Relaxed structures from a DFT study of a free-standing (111) film of 3 cation layers cut from polar orthorhombic (Pca21) Hf0.5Zr0.5O2; polar axis c, Hf and Zr in alternate planes, with 1 × (OH⁻ added on the positive face and H⁺ added on the negative face) per 45 Å² cell

They can include metastable forms, forms that only their symmetry keeps from distorting, and reference structures, such as a clean host or a free molecule. Many lattices were held, and may come from another functional. Learned potentials proposed many of the starting structures, and made any amorphous part.

A film (2 H, 6 Hf, 25 O and 6 Zr atoms), relaxed in r2SCAN+rVV10:
39
Lattice="7.1419 0 0 3.5415 6.3552 0 0 0 24" pbc="T T F"
H 5.762 5.347 7.019
O 5.762 4.59 7.615
O 0.807 0.344 8.077
O 8.746 5.723 8.119
O 3.7 2.533 8.285
Zr 3.654 4.896 8.756
Hf 5.284 1.285 9.029
Zr 1.875 1.736 9.039
O 6.912 2.591 9.021
Hf 7.218 4.641 9.147
O 3.402 0.299 9.674
O 9.114 3.751 9.811
O 5.087 4.671 10.116
O 6.428 0.045 10.27
O 4.689 2.036 10.936
O 1.645 1.447 11.077
O 7.273 4.626 11.33
Zr 3.519 0.452 11.803
Zr 5.382 3.677 11.922
Hf 8.834 3.389 12.02
Hf 7.215 0.247 12.09
O 3.367 4.502 12.222
O 6.992 2.282 12.622
O 5.481 5.783 12.781
O 5.224 0.15 12.884
O 2.955 2.038 13.166
O 8.171 4.086 13.928
O 5.203 3.483 14.015
O 7.301 0.33 14.351
Zr 7.071 2.438 14.841
Hf 5.188 5.322 14.846
Zr 8.927 5.8 14.814
O 3.343 0.075 15.139
Hf 3.494 2.314 15.065
O 5.34 1.453 15.62
O 3.341 4.456 15.559
O 1.635 2.163 15.819
O 6.302 4.021 16.196
H 6.771 4.311 16.981

A film (2 H, 6 Hf, 25 O and 6 Zr atoms), relaxed in r2SCAN+rVV10:
39
Lattice="7.1419 0 0 3.5415 6.3552 0 0 0 24" pbc="T T F"
H 5.78 5.306 6.98
O 5.779 4.551 7.578
O 0.818 0.303 8.044
O 8.758 5.681 8.083
O 3.714 2.491 8.251
Zr 3.666 4.856 8.721
Hf 5.298 1.243 8.994
Zr 1.889 1.694 9.006
O 6.924 2.55 8.989
Hf 7.229 4.601 9.113
O 3.417 0.257 9.643
O 9.125 3.711 9.777
O 5.102 4.629 10.075
O 6.441 0.001 10.235
O 4.711 1.989 10.903
O 1.656 1.406 11.039
O 7.285 4.585 11.303
Zr 3.532 0.411 11.775
Zr 5.394 3.637 11.882
Hf 8.848 3.347 11.981
Hf 7.221 0.205 12.059
O 3.378 4.461 12.178
O 7.015 2.24 12.597
O 5.484 5.747 12.743
O 5.238 0.11 12.864
O 2.972 2.006 13.115
O 8.196 4.043 13.911
O 5.219 3.446 13.962
O 0.161 0.277 14.331
Zr 7.094 2.397 14.804
Hf 5.206 5.28 14.808
Zr 8.932 5.755 14.802
O 3.373 0.044 15.043
Hf 3.509 2.268 15.018
O 3.386 4.4 15.546
O 5.361 1.443 15.624
O 1.661 2.086 15.771
O 6.415 4.043 16.164
H 6.117 3.724 17.02

A film (2 H, 6 Hf, 25 O and 6 Zr atoms), relaxed in r2SCAN+rVV10:
39
Lattice="7.1419 0 0 3.5415 6.3552 0 0 0 23.9" pbc="T T F"
H 5.737 3.837 6.992
O 5.694 4.612 7.56
O 8.737 5.707 8.049
O 0.739 0.358 8.073
O 3.709 2.542 8.19
Zr 3.634 4.896 8.686
O 6.895 2.603 8.906
Hf 5.287 1.265 8.964
Zr 1.871 1.739 8.956
Hf 7.193 4.651 9.072
O 3.389 0.31 9.587
O 9.089 3.744 9.735
O 5.064 4.714 10.064
O 6.361 0.042 10.235
O 4.663 2.054 10.857
O 1.623 1.444 10.995
O 7.258 4.63 11.249
Zr 3.505 0.458 11.723
Hf 8.815 3.388 11.946
Zr 5.362 3.687 11.852
Hf 7.201 0.248 12.028
O 3.346 4.504 12.16
O 6.974 2.285 12.545
O 5.472 5.786 12.716
O 5.2 0.162 12.82
O 2.933 2.037 13.09
O 5.184 3.484 13.943
O 8.147 4.09 13.852
O 7.282 0.332 14.279
Zr 8.904 5.803 14.743
Zr 7.051 2.44 14.768
Hf 5.17 5.323 14.776
Hf 3.474 2.315 14.991
O 3.323 0.078 15.077
O 5.321 1.456 15.548
O 3.322 4.457 15.484
O 1.615 2.168 15.745
O 6.284 4.022 16.124
H 6.754 4.312 16.908
